Relaxed structures from a DFT study of atomic H adsorbed on Si-terminated tetragonal MoSi2(112) precovered with 4.0 N(CH3)2 per nm²

They can include metastable forms and reference structures, such as a clean host or a free molecule. Learned potentials proposed many of the starting structures, and made any amorphous part.

A slab (C10H31Mo24N5Si60), relaxed in rev-vdW-DF2 with the first 48 atoms held:
130
Lattice="12.8556 0 0 -3.222 9.6417 0 0 0 25" pbc="T T F"
Si 3.178 3.18 6
Si 9.606 3.18 6
Si -0.039 6.394 6
Si 6.389 6.394 6
Si 3.172 9.608 6
Si 9.6 9.608 6
Si 5.609 2.397 6.673
Si 12.036 2.397 6.673
Si 2.392 5.611 6.673
Si 8.82 5.611 6.673
Si -0.825 8.825 6.673
Si 5.603 8.825 6.673
Mo 1.581 1.583 7.321
Mo 8.009 1.583 7.321
Mo 4.793 4.797 7.321
Mo 11.22 4.797 7.321
Mo 1.576 8.011 7.321
Mo 8.004 8.011 7.321
Si 3.982 0.769 7.968
Si 10.41 0.769 7.968
Si 0.765 3.983 7.968
Si 7.193 3.983 7.968
Si 3.977 7.197 7.968
Si 10.404 7.197 7.968
Si 3.196 3.199 8.641
Si 9.624 3.199 8.641
Si -0.02 6.413 8.641
Si 6.407 6.413 8.641
Si 3.191 9.627 8.641
Si 9.619 9.627 8.641
Mo 5.597 2.385 9.289
Mo 12.024 2.385 9.289
Mo 2.38 5.599 9.289
Mo 8.808 5.599 9.289
Mo -0.836 8.813 9.289
Mo 5.591 8.813 9.289
Si 1.57 1.571 9.937
Si 7.997 1.571 9.937
Si 4.781 4.785 9.937
Si 11.209 4.785 9.937
Si 1.564 7.999 9.937
Si 7.992 7.999 9.937
Si 4 0.787 10.609
Si 10.428 0.787 10.609
Si 0.784 4.001 10.609
Si 7.212 4.001 10.609
Si 3.995 7.215 10.609
Si 10.423 7.215 10.609
Mo 3.193 3.2 11.239
Mo 3.191 9.629 11.246
Mo 9.623 3.198 11.257
Mo -0.019 6.414 11.251
Mo 6.413 6.414 11.261
Mo 9.62 9.623 11.25
Si 5.623 2.402 11.866
Si 12.034 2.401 11.867
Si 2.401 5.619 11.862
Si 8.82 5.618 11.883
Si -0.81 8.823 11.868
Si 5.603 8.841 11.877
Si 1.575 1.573 12.737
Si 11.22 4.79 12.743
Si 7.998 1.568 12.788
Si 4.782 4.801 12.765
Si 1.564 8.004 12.765
Si 8.015 8.003 12.756
Mo 4.01 0.815 13.124
Mo 10.452 0.798 13.149
Mo 0.786 4 13.117
Mo 7.206 3.999 13.14
Mo -2.407 7.222 13.142
Mo 3.999 7.227 13.123
Si 9.603 3.147 13.834
Si 3.127 3.193 13.806
Si -0.047 6.352 13.847
Si 6.402 6.368 13.847
Si 3.139 9.582 13.833
Si 9.611 9.571 13.829
Si -0.643 2.359 14.493
Si 5.549 2.53 14.49
Si 9.015 5.515 14.507
Si 2.419 5.657 14.456
Si 5.731 8.806 14.484
Si -0.76 8.942 14.473
H 2.412 5.595 15.975
N -0.533 2.284 16.228
N 5.368 2.691 16.215
N -0.61 8.749 16.205
N 5.506 8.854 16.224
H 1.431 9.29 16.223
H 9.026 1.301 16.292
H 0.575 4.072 16.335
N 8.981 5.539 16.262
H 7.892 7.351 16.341
H 11.299 0.451 16.435
H 3.486 1.736 16.362
H 7.128 3.828 16.36
H 4.972 6.821 16.439
H 10.196 3.83 16.501
H -2.555 8.015 16.47
C 8.501 0.51 16.848
H 1.096 7.633 16.806
C 0.72 8.678 16.796
H 7.419 0.764 16.857
C 4.791 7.794 16.919
C -1.568 7.948 16.941
H 3.694 7.969 16.918
C 11.864 1.173 17.042
C 4.16 2.37 16.956
C 0.251 3.247 16.985
C 6.277 3.52 16.982
C 8.231 6.537 17.001
H -1.274 6.876 16.961
C 9.656 4.574 17.106
H 3.616 3.297 17.23
H 5.764 4.435 17.344
H 1.152 2.771 17.419
H -0.131 0.648 17.503
H 7.333 6.098 17.478
H -0.343 3.667 17.819
H 8.945 4.037 17.765
H 10.398 5.074 17.761
H 8.845 6.982 17.806
H 0.699 9.042 17.839
H 8.863 0.508 17.892
H 11.209 1.527 17.861
H 4.405 1.835 17.892
H 6.655 2.978 17.87
H 5.128 7.736 17.97
H -1.643 8.303 17.986

A slab (C10H31Mo24N5Si60), relaxed in rev-vdW-DF2 with the first 48 atoms held:
130
Lattice="12.8556 0 0 -3.222 9.6417 0 0 0 25" pbc="T T F"
Si 3.178 3.18 6
Si 9.606 3.18 6
Si -0.039 6.394 6
Si 6.389 6.394 6
Si 3.172 9.608 6
Si 9.6 9.608 6
Si 5.609 2.397 6.673
Si 12.036 2.397 6.673
Si 2.392 5.611 6.673
Si 8.82 5.611 6.673
Si -0.825 8.825 6.673
Si 5.603 8.825 6.673
Mo 1.581 1.583 7.321
Mo 8.009 1.583 7.321
Mo 4.793 4.797 7.321
Mo 11.22 4.797 7.321
Mo 1.576 8.011 7.321
Mo 8.004 8.011 7.321
Si 3.982 0.769 7.968
Si 10.41 0.769 7.968
Si 0.765 3.983 7.968
Si 7.193 3.983 7.968
Si 3.977 7.197 7.968
Si 10.404 7.197 7.968
Si 3.196 3.199 8.641
Si 9.624 3.199 8.641
Si -0.02 6.413 8.641
Si 6.407 6.413 8.641
Si 3.191 9.627 8.641
Si 9.619 9.627 8.641
Mo 5.597 2.385 9.289
Mo 12.024 2.385 9.289
Mo 2.38 5.599 9.289
Mo 8.808 5.599 9.289
Mo -0.836 8.813 9.289
Mo 5.591 8.813 9.289
Si 1.57 1.571 9.937
Si 7.997 1.571 9.937
Si 4.781 4.785 9.937
Si 11.209 4.785 9.937
Si 1.564 7.999 9.937
Si 7.992 7.999 9.937
Si 4 0.787 10.609
Si 10.428 0.787 10.609
Si 0.784 4.001 10.609
Si 7.212 4.001 10.609
Si 3.995 7.215 10.609
Si 10.423 7.215 10.609
Mo 3.193 3.2 11.239
Mo 3.191 9.629 11.246
Mo 9.623 3.198 11.257
Mo -0.019 6.414 11.251
Mo 6.413 6.414 11.261
Mo 9.62 9.623 11.251
Si 5.623 2.402 11.866
Si 12.034 2.401 11.867
Si 2.4 5.619 11.862
Si 8.82 5.618 11.883
Si -0.81 8.822 11.868
Si 5.603 8.841 11.877
Si 1.575 1.574 12.736
Si 11.221 4.79 12.742
Si 7.998 1.568 12.788
Si 4.782 4.801 12.765
Si 1.563 8.003 12.765
Si 8.015 8.003 12.756
Mo 4.01 0.815 13.125
Mo 10.452 0.798 13.149
Mo 0.786 4 13.117
Mo 7.206 3.999 13.14
Mo -2.407 7.222 13.141
Mo 3.999 7.226 13.123
Si 9.603 3.146 13.834
Si 3.128 3.192 13.806
Si -0.048 6.352 13.848
Si 6.402 6.367 13.847
Si 3.139 9.581 13.833
Si 9.61 9.571 13.829
Si -0.644 2.361 14.493
Si 5.551 2.528 14.489
Si 9.018 5.514 14.507
Si 2.421 5.656 14.456
Si 5.732 8.804 14.485
Si -0.764 8.945 14.472
H 2.414 5.594 15.974
N -0.535 2.289 16.228
N 5.369 2.687 16.215
N -0.62 8.756 16.206
N 5.504 8.848 16.225
H 1.43 9.258 16.222
H 8.999 1.299 16.292
H 0.606 4.057 16.33
N 8.984 5.536 16.262
H 7.894 7.347 16.345
H 11.271 0.471 16.436
H 3.494 1.72 16.36
H 7.124 3.833 16.361
H 4.987 6.811 16.438
H 10.202 3.829 16.499
H -2.583 8.068 16.476
C 8.482 0.502 16.847
H 1.064 7.609 16.809
C 0.707 8.661 16.796
H 7.398 0.744 16.854
C 4.796 7.782 16.917
H 3.697 7.947 16.912
C -1.596 7.978 16.944
C 11.835 1.192 17.046
C 4.165 2.355 16.956
C 0.26 3.244 16.983
C 6.275 3.518 16.983
C 8.232 6.532 17.002
H -1.327 6.899 16.964
C 9.659 4.569 17.105
H 3.616 3.277 17.236
H 1.147 2.754 17.43
H 5.757 4.428 17.351
H -0.174 0.662 17.526
H 7.334 6.09 17.477
H -0.333 3.683 17.808
H 8.946 4.028 17.76
H 10.397 5.068 17.764
H 8.846 6.974 17.809
H 0.693 9.027 17.838
H 8.842 0.505 17.892
H 11.172 1.563 17.85
H 4.415 1.817 17.889
H 6.659 2.974 17.869
H 5.129 7.728 17.97
H -1.66 8.335 17.989

A slab (C10H31Mo24N5Si60), relaxed in rev-vdW-DF2 with the first 48 atoms held:
130
Lattice="12.8556 0 0 -3.222 9.6417 0 0 0 25" pbc="T T F"
Si 3.178 3.18 6
Si 9.606 3.18 6
Si -0.039 6.394 6
Si 6.389 6.394 6
Si 3.172 9.608 6
Si 9.6 9.608 6
Si 5.609 2.397 6.673
Si 12.036 2.397 6.673
Si 2.392 5.611 6.673
Si 8.82 5.611 6.673
Si -0.825 8.825 6.673
Si 5.603 8.825 6.673
Mo 1.581 1.583 7.321
Mo 8.009 1.583 7.321
Mo 4.793 4.797 7.321
Mo 11.22 4.797 7.321
Mo 1.576 8.011 7.321
Mo 8.004 8.011 7.321
Si 3.982 0.769 7.968
Si 10.41 0.769 7.968
Si 0.765 3.983 7.968
Si 7.193 3.983 7.968
Si 3.977 7.197 7.968
Si 10.404 7.197 7.968
Si 3.196 3.199 8.641
Si 9.624 3.199 8.641
Si -0.02 6.413 8.641
Si 6.407 6.413 8.641
Si 3.191 9.627 8.641
Si 9.619 9.627 8.641
Mo 5.597 2.385 9.289
Mo 12.024 2.385 9.289
Mo 2.38 5.599 9.289
Mo 8.808 5.599 9.289
Mo -0.836 8.813 9.289
Mo 5.591 8.813 9.289
Si 1.57 1.571 9.937
Si 7.997 1.571 9.937
Si 4.781 4.785 9.937
Si 11.209 4.785 9.937
Si 1.564 7.999 9.937
Si 7.992 7.999 9.937
Si 4 0.787 10.609
Si 10.428 0.787 10.609
Si 0.784 4.001 10.609
Si 7.212 4.001 10.609
Si 3.995 7.215 10.609
Si 10.423 7.215 10.609
Mo 3.199 3.205 11.25
Mo 9.621 3.197 11.242
Mo 6.408 6.413 11.243
Mo -0.021 6.417 11.257
Mo 3.194 9.629 11.256
Mo 9.616 9.628 11.257
Si 5.619 2.394 11.878
Si 12.043 2.399 11.87
Si 2.391 5.625 11.865
Si 8.829 5.621 11.867
Si -0.814 8.823 11.881
Si 5.618 8.827 11.874
Si 1.572 1.588 12.744
Si 7.995 1.584 12.749
Si 4.784 4.808 12.724
Si 11.204 4.791 12.763
Si 1.566 8.015 12.772
Si 7.984 8 12.779
Mo 4.003 0.802 13.126
Mo 10.439 0.806 13.147
Mo 0.791 4.009 13.12
Mo 7.223 4.018 13.131
Mo 4.003 7.225 13.122
Mo 10.424 7.218 13.137
Si 3.133 3.208 13.823
Si 9.549 3.176 13.818
Si 6.338 6.38 13.833
Si 3.125 9.624 13.848
Si 9.548 9.614 13.837
Si -0.08 6.399 13.852
Si 11.963 2.629 14.495
Si 5.489 2.656 14.485
Si 2.337 5.74 14.453
Si 8.81 5.727 14.486
Si 5.561 8.975 14.481
Si -0.965 9.11 14.494
H 2.341 5.679 15.974
N 5.481 2.596 16.238
N -0.919 2.747 16.233
N 8.826 5.665 16.222
H 1.122 8.382 16.171
N 5.619 8.741 16.214
N -0.853 9.111 16.241
H 7.459 1.867 16.311
H 0.955 3.701 16.279
H 7.647 9.3 16.312
H 7.072 4.504 16.398
H 10.555 6.854 16.352
H 3.657 7.991 16.4
H 10.046 1.854 16.502
H 0.466 0.299 16.601
H 3.575 3.431 16.587
C 6.526 1.824 16.893
H 4.924 6.851 16.917
H 7.301 7.67 16.937
C 4.633 7.924 16.901
C 0.306 8.529 16.896
C 6.915 8.706 16.877
H 6.248 0.755 16.999
H 3.704 1.706 17.036
C 4.249 2.67 17.008
C 0.12 3.464 16.953
C 7.862 4.939 17.026
C 9.874 6.287 17.005
C 10.831 2.356 17.086
C -1.872 9.587 17.154
H 0.067 7.544 17.348
H -0.262 4.415 17.375
H 10.387 3.241 17.58
H 8.349 4.121 17.59
H 10.467 5.53 17.556
H 0.681 9.188 17.701
H 1.728 0.794 17.758
H 0.505 2.855 17.793
H 7.386 5.611 17.768
H 9.443 6.977 17.756
H 11.168 1.667 17.883
H 6.727 2.225 17.903
H 4.519 8.264 17.947
H -2.192 8.798 17.86
H 6.84 9.109 17.903
H 4.48 2.97 18.047

A slab (C10H31Mo24N5Si60), relaxed in rev-vdW-DF2 with the first 48 atoms held:
130
Lattice="12.8556 0 0 -3.222 9.6417 0 0 0 25" pbc="T T F"
Si 3.178 3.18 6
Si 9.606 3.18 6
Si -0.039 6.394 6
Si 6.389 6.394 6
Si 3.172 9.608 6
Si 9.6 9.608 6
Si 5.609 2.397 6.673
Si 12.036 2.397 6.673
Si 2.392 5.611 6.673
Si 8.82 5.611 6.673
Si -0.825 8.825 6.673
Si 5.603 8.825 6.673
Mo 1.581 1.583 7.321
Mo 8.009 1.583 7.321
Mo 4.793 4.797 7.321
Mo 11.22 4.797 7.321
Mo 1.576 8.011 7.321
Mo 8.004 8.011 7.321
Si 3.982 0.769 7.968
Si 10.41 0.769 7.968
Si 0.765 3.983 7.968
Si 7.193 3.983 7.968
Si 3.977 7.197 7.968
Si 10.404 7.197 7.968
Si 3.196 3.199 8.641
Si 9.624 3.199 8.641
Si -0.02 6.413 8.641
Si 6.407 6.413 8.641
Si 3.191 9.627 8.641
Si 9.619 9.627 8.641
Mo 5.597 2.385 9.289
Mo 12.024 2.385 9.289
Mo 2.38 5.599 9.289
Mo 8.808 5.599 9.289
Mo -0.836 8.813 9.289
Mo 5.591 8.813 9.289
Si 1.57 1.571 9.937
Si 7.997 1.571 9.937
Si 4.781 4.785 9.937
Si 11.209 4.785 9.937
Si 1.564 7.999 9.937
Si 7.992 7.999 9.937
Si 4 0.787 10.609
Si 10.428 0.787 10.609
Si 0.784 4.001 10.609
Si 7.212 4.001 10.609
Si 3.995 7.215 10.609
Si 10.423 7.215 10.609
Mo 3.198 3.193 11.249
Mo -0.026 6.412 11.238
Mo 9.629 3.181 11.258
Mo 6.41 6.418 11.262
Mo 3.189 9.627 11.262
Mo 9.603 9.627 11.256
Si -0.803 8.827 11.839
Si 5.606 2.412 11.873
Si 12.048 2.396 11.86
Si 2.407 5.618 11.864
Si 8.822 5.617 11.86
Si 5.597 8.835 11.892
Si 8.01 1.582 12.725
Si 8.016 7.995 12.73
Si 1.562 1.585 12.757
Si 4.779 4.782 12.795
Si 11.221 4.787 12.75
Si 1.58 8.006 12.761
Mo 0.799 4.023 13.123
Mo 3.999 7.218 13.139
Mo 10.438 7.224 13.144
Mo 4.011 0.803 13.151
Mo 10.442 0.807 13.206
Mo 7.242 4.008 13.151
Si 3.159 3.172 13.839
Si 9.63 3.173 13.822
Si 6.41 6.33 13.828
Si -0.059 6.388 13.809
Si 3.206 9.594 13.844
Si 9.58 9.604 13.848
Si -0.838 8.93 14.287
Si 5.787 2.343 14.492
Si -0.744 2.526 14.48
Si 9.027 5.551 14.496
Si 2.355 5.734 14.491
Si 5.847 8.604 14.53
H 9.919 0.542 14.857
N -0.595 2.361 16.22
N 5.553 2.39 16.232
H 1.501 2.622 16.161
N 9.115 5.523 16.233
N 2.156 5.872 16.216
H 5.677 4.497 16.266
H 0.324 4.818 16.341
H 10.319 7.246 16.329
N 5.744 8.559 16.282
H 7.997 0.798 16.38
H 3.859 7.088 16.396
H 5.187 0.326 16.48
H 8.001 3.744 16.456
H 6.845 6.775 16.509
H 10.236 1.972 16.621
H 0.971 1.033 16.787
C 0.733 2.119 16.768
C 5.22 3.675 16.836
H 4.122 3.843 16.846
C 4.928 1.287 16.945
H 3.82 1.371 16.946
H 11.333 0.621 17.025
C 11.229 1.728 17.017
C 0.976 5.456 16.952
C 9.916 6.468 16.992
C 3.026 6.715 17.008
C 5.103 9.619 17.038
C 8.554 4.474 17.065
C 6.392 7.571 17.119
H 0.392 6.342 17.278
H 2.47 7.589 17.407
H 10.765 5.957 17.488
H 9.355 3.942 17.613
H 4.208 9.24 17.569
H 7.204 8.032 17.72
H 9.007 0.397 17.801
H 0.798 2.499 17.803
H 7.86 4.894 17.819
H 9.31 6.956 17.78
H 5.68 7.107 17.829
H 5.584 3.72 17.879
H 1.26 4.894 17.861
H 3.433 6.16 17.876
H 5.272 1.274 17.996
H 11.285 2.083 18.062

A slab (C10H30Mo24N5Si60), relaxed in rev-vdW-DF2 with the first 48 atoms held:
129
Lattice="12.8556 0 0 -3.222 9.6417 0 0 0 25" pbc="T T F"
Si 3.178 3.18 6
Si 9.606 3.18 6
Si -0.039 6.394 6
Si 6.389 6.394 6
Si 3.172 9.608 6
Si 9.6 9.608 6
Si 5.609 2.397 6.673
Si 12.036 2.397 6.673
Si 2.392 5.611 6.673
Si 8.82 5.611 6.673
Si -0.825 8.825 6.673
Si 5.603 8.825 6.673
Mo 1.581 1.583 7.321
Mo 8.009 1.583 7.321
Mo 4.793 4.797 7.321
Mo 11.22 4.797 7.321
Mo 1.576 8.011 7.321
Mo 8.004 8.011 7.321
Si 3.982 0.769 7.968
Si 10.41 0.769 7.968
Si 0.765 3.983 7.968
Si 7.193 3.983 7.968
Si 3.977 7.197 7.968
Si 10.404 7.197 7.968
Si 3.196 3.199 8.641
Si 9.624 3.199 8.641
Si -0.02 6.413 8.641
Si 6.407 6.413 8.641
Si 3.191 9.627 8.641
Si 9.619 9.627 8.641
Mo 5.597 2.385 9.289
Mo 12.024 2.385 9.289
Mo 2.38 5.599 9.289
Mo 8.808 5.599 9.289
Mo -0.836 8.813 9.289
Mo 5.591 8.813 9.289
Si 1.57 1.571 9.937
Si 7.997 1.571 9.937
Si 4.781 4.785 9.937
Si 11.209 4.785 9.937
Si 1.564 7.999 9.937
Si 7.992 7.999 9.937
Si 4 0.787 10.609
Si 10.428 0.787 10.609
Si 0.784 4.001 10.609
Si 7.212 4.001 10.609
Si 3.995 7.215 10.609
Si 10.423 7.215 10.609
Mo 3.19 3.198 11.237
Mo -0.02 6.41 11.247
Mo 3.191 9.62 11.248
Mo 9.625 3.199 11.258
Mo 6.403 6.416 11.264
Mo 9.62 9.626 11.254
Si 2.406 5.617 11.84
Si 5.623 2.404 11.862
Si 12.033 2.402 11.863
Si 8.821 5.619 11.877
Si -0.814 8.822 11.864
Si 5.602 8.839 11.873
Si 1.574 1.576 12.735
Si 11.219 4.789 12.746
Si 7.998 1.569 12.799
Si 4.792 4.791 12.755
Si 1.555 8.015 12.75
Si 8.011 8.005 12.762
Mo 4.011 0.811 13.122
Mo 0.796 4.008 13.143
Mo 7.21 4.002 13.135
Mo 10.439 7.223 13.134
Mo 10.45 0.8 13.152
Mo 4.006 7.233 13.156
Si 3.156 3.17 13.806
Si 9.6 3.158 13.837
Si -0.083 6.39 13.845
Si 6.421 6.376 13.847
Si 3.143 9.602 13.834
Si 9.61 9.575 13.836
Si 2.391 5.687 14.285
Si -0.669 2.365 14.487
Si 5.57 2.529 14.487
Si 9.001 5.533 14.505
Si 5.739 8.816 14.494
Si -0.799 8.972 14.468
N -0.553 2.325 16.224
N 5.4 2.676 16.214
N -0.647 8.795 16.204
N 5.5 8.86 16.234
H 1.439 9.126 16.186
H 8.915 1.321 16.281
H 0.636 4.058 16.321
N 8.985 5.561 16.26
H 11.204 0.537 16.446
H 3.552 1.657 16.369
H 7.131 3.858 16.353
H 7.876 7.36 16.358
H 10.225 3.869 16.484
H 5.066 6.807 16.472
H -2.656 8.273 16.517
C 8.432 0.51 16.846
H 0.95 7.505 16.762
C 0.678 8.584 16.767
H 7.34 0.711 16.858
C 4.84 7.775 16.942
H 3.735 7.895 16.944
C 4.225 2.284 16.971
C 0.26 3.262 16.979
C 6.301 3.51 16.983
C 8.231 6.547 17.011
H -1.491 7.004 16.981
C -1.669 8.101 16.963
C 11.763 1.262 17.054
C 9.674 4.598 17.096
H 3.661 3.18 17.304
H 1.128 2.75 17.441
H 5.771 4.4 17.381
H 7.344 6.094 17.497
H 12.579 0.727 17.578
H 8.97 4.044 17.75
H 11.082 1.67 17.825
H 6.714 2.957 17.85
H -0.329 3.727 17.792
H 10.407 5.103 17.757
H 8.849 6.995 17.811
H 0.714 8.937 17.814
H 8.799 0.537 17.889
H 4.512 1.716 17.876
H 5.182 7.746 17.992
H -1.684 8.464 18.008
